Relaxed crystal structures

Cu3VO4 (C2/c), relaxed in HSE06:
{"group": "C2/c", "cell": {"a": 10.188, "b": 4.519, "c": 9.987, "beta": 120.94}, "sites": [["Cu", "4a", 0, 0, 0], ["Cu", "8f", 0.2205, 0.4632, 0.0874], ["V", "4e", 0, 0.5082, 0.25], ["O", "8f", 0.0781, 0.2915, 0.4183], ["O", "8f", 0.1384, 0.2817, 0.7517]]}

VAsO5 (P212121), relaxed in r2SCAN+U:
{"group": "P2_12_12_1", "cell": {"a": 11.132, "b": 5.07, "c": 6.423}, "sites": [["As", "4a", 0.0541, 0.2565, 0.603], ["V", "4a", 0.1565, 0.7733, 0.2873], ["O", "4a", 0.0233, 0.9411, 0.7081], ["O", "4a", 0.135, 0.0815, 0.3916], ["O", "4a", 0.1003, 0.5514, 0.4555], ["O", "4a", 0.1931, 0.2803, 0.7512], ["O", "4a", 0.9169, 0.2475, 0.4441]]}

VSbO5 (Pnma), relaxed in r2SCAN+U:
{"group": "Pnma", "cell": {"a": 7.324, "b": 6.762, "c": 7.885}, "sites": [["Sb", "4c", 0.1239, 0.25, 0.2513], ["V", "4c", 0.8736, 0.25, 0.8721], ["O", "4c", 0.6906, 0.25, 0.0042], ["O", "4c", 0.0572, 0.25, 0.0044], ["O", "8d", 0.1249, 0.5436, 0.2531], ["O", "4c", 0.3738, 0.25, 0.1752]]}

VSbO5 (P41212), relaxed in r2SCAN+U:
{"group": "P4_12_12", "cell": {"a": 9.281, "c": 5.047}, "sites": [["V", "4a", 0.2167, 0.2167, 0], ["Sb", "4a", 0.5973, 0.5973, 0], ["O", "4a", 0.9454, 0.9454, 0], ["O", "8b", 0.039, 0.2379, 0.085], ["O", "8b", 0.1687, 0.7508, 0.9935]]}
